Relaxed structures: SrHf0.5Ge0.5O3/KNb0.75Sb0.25O3 on CaSn0.75Ti0.25O3(001)

Each layer is strained to the substrate's lattice, and an alloy is one ordered cell. In a superlattice, the layers' middles were held while the interfaces relaxed.

Bulk SrHf0.5Ge0.5O3, strained in its (001) plane, started from a⁻a⁻c⁺ tilts (SrHf0.5Ge0.5O3), relaxed in r2SCAN:
{"group": "P2_1/c", "cell": {"a": 5.545, "b": 5.545, "c": 9.663, "beta": 124.94}, "sites": [["Ge", "2c", 0, 0, 0.5], ["Hf", "2b", 0.5, 0, 0], ["O", "4e", 0.221, 0.7418, 0.9839], ["O", "4e", 0.2253, 0.2375, 0.4839], ["O", "4e", 0.2712, 0.5002, 0.2401], ["Sr", "4e", 0.2485, 0.5007, 0.7498]]}

Bulk SrHf0.5Ge0.5O3, strained in its (001) plane, started from a⁻a⁻c⁻ tilts (SrHf0.5Ge0.5O3), relaxed in r2SCAN:
{"group": "P-1", "cell": {"a": 5.545, "b": 5.545, "c": 5.583, "alpha": 119.77, "beta": 119.78, "gamma": 90.0}, "sites": [["Ge", "1e", 0.5, 0.5, 0], ["Hf", "1a", 0, 0, 0], ["O", "2i", 0.2349, 0.2866, 0.0003], ["O", "2i", 0.2594, 0.2598, 0.5195], ["O", "2i", 0.2866, 0.7654, 0.0003], ["Sr", "2i", 0.25, 0.75, 0.5]]}

Bulk KNb0.75Sb0.25O3, strained in its (001) plane, started from a⁻a⁻c⁻ tilts (KNb0.75Sb0.25O3), relaxed in r2SCAN:
{"group": "P4/m", "cell": {"a": 5.545, "c": 8.027}, "sites": [["K", "4i", 0, 0.5, 0.2494], ["Nb", "1a", 0, 0, 0], ["Nb", "1b", 0, 0, 0.5], ["Nb", "1c", 0.5, 0.5, 0], ["O", "2g", 0, 0, 0.25], ["O", "2h", 0.5, 0.5, 0.25], ["O", "4j", 0.2498, 0.2503, 0], ["O", "4k", 0.2501, 0.7497, 0.5], ["Sb", "1d", 0.5, 0.5, 0.5]]}

A superlattice of the two layers (7 Ge, 6 Hf, 11 K, 8 Nb, 72 O, 3 Sb and 13 Sr atoms), relaxed in r2SCAN:
120
Lattice="5.545 0 0 0 5.545 0 -0.0005 -0.0021 47.9036" pbc="T T T"
Nb 0 0.001 0.041
Ge 2.773 2.774 0.05
K 2.774 0 1.96
O 5.544 0 1.987
K 0 2.775 1.96
O 2.771 2.771 1.957
Nb 0 0.001 4.023
O 1.385 1.386 3.997
O 4.159 1.385 3.997
Sb 2.773 2.773 3.958
O 1.386 4.161 3.996
O 4.161 4.16 3.996
O 0 0 6.013
K 2.773 0 6.01
K 0 2.773 6.01
O 2.772 2.773 6.005
Nb 0 0 8.026
O 1.386 1.387 8.026
O 4.158 1.386 8.026
Nb 2.773 2.772 8.026
O 1.387 4.159 8.026
O 4.159 4.158 8.026
O 0 0 10.032
K 2.773 0 10.028
K 0 2.772 10.028
O 2.773 2.772 10.033
Nb 0 0 12.039
O 1.387 1.387 12.039
O 4.158 1.387 12.039
Sb 2.773 2.772 12.039
O 1.387 4.158 12.039
O 4.158 4.158 12.039
O 0 0 14.046
K 2.772 0 14.05
K 0 2.773 14.05
O 2.772 2.772 14.045
Nb 0 0 16.043
O 4.158 1.387 16.05
O 1.387 4.157 16.05
O 4.158 4.157 16.05
O 1.386 1.387 16.05
Nb 2.772 2.772 16.053
K 2.772 0 18.038
O 5.544 0 18.042
O 2.773 2.772 18.064
K 5.544 2.772 18.051
Nb 5.544 0 20.048
O 1.413 1.361 20.071
O 4.145 1.376 20.07
Sb 2.771 2.772 20.075
O 1.398 4.168 20.068
O 4.13 4.184 20.072
O 0.001 0 21.998
O 2.771 2.772 22.045
K 5.544 2.772 22.128
Sr 2.771 0 22.178
Hf 5.544 -0.001 24.089
O 1.447 1.449 24.086
O 4.05 1.403 24.081
Ge 2.771 2.772 24.087
O 1.493 4.14 24.081
O 4.096 4.094 24.085
O 2.772 2.772 25.987
Sr 5.544 2.772 26.033
Sr 2.772 -0.001 26.051
O 5.544 -0.001 26.137
Ge 5.544 0 28.044
O 1.466 1.187 28.043
O 4.358 1.468 28.038
Hf 2.772 2.772 28.042
O 1.185 4.076 28.039
O 4.077 4.358 28.043
O 5.544 -0.001 29.948
Sr 2.772 0 30.023
Sr 0 2.772 30.02
O 2.774 2.772 30.104
Hf 0 -0.001 32.007
O 3.956 1.301 32.008
O 1.302 1.588 32.006
Ge 2.772 2.772 32.007
O 4.243 3.956 32.008
O 1.588 4.242 32.006
O 2.77 2.772 33.917
Sr 2.772 -0.001 33.994
Sr 0 2.772 33.994
O 0.002 -0.001 34.072
Ge 0 -0.001 35.981
O 1.471 1.183 35.983
O 4.361 1.47 35.98
Hf 2.772 2.771 35.981
O 1.184 4.073 35.982
O 4.074 4.36 35.98
O 5.543 -0.001 37.891
Sr 2.772 -0.001 37.968
Sr 0 2.771 37.968
O 2.774 2.771 38.046
Hf 0 -0.001 39.966
O 3.951 1.296 39.971
O 1.298 1.592 39.97
Ge 2.772 2.771 39.969
O 4.247 3.95 39.97
O 1.593 4.246 39.969
O 2.772 2.771 41.895
Sr 2.772 -0.002 41.97
O 5.544 -0.002 42.04
Sr 0 2.771 41.97
Ge 0 -0.001 43.958
O 1.457 1.191 43.967
O 4.351 1.456 43.969
Hf 2.772 2.771 43.97
O 1.192 4.086 43.968
O 4.087 4.351 43.97
O -0.001 5.542 45.907
Sr 2.775 0.001 45.98
Sr 0.001 2.774 45.98
O 2.767 2.769 46.039
O 4.141 4.124 47.85
O 1.4 1.416 47.853
O 4.124 1.399 47.851
O 1.415 4.14 47.852
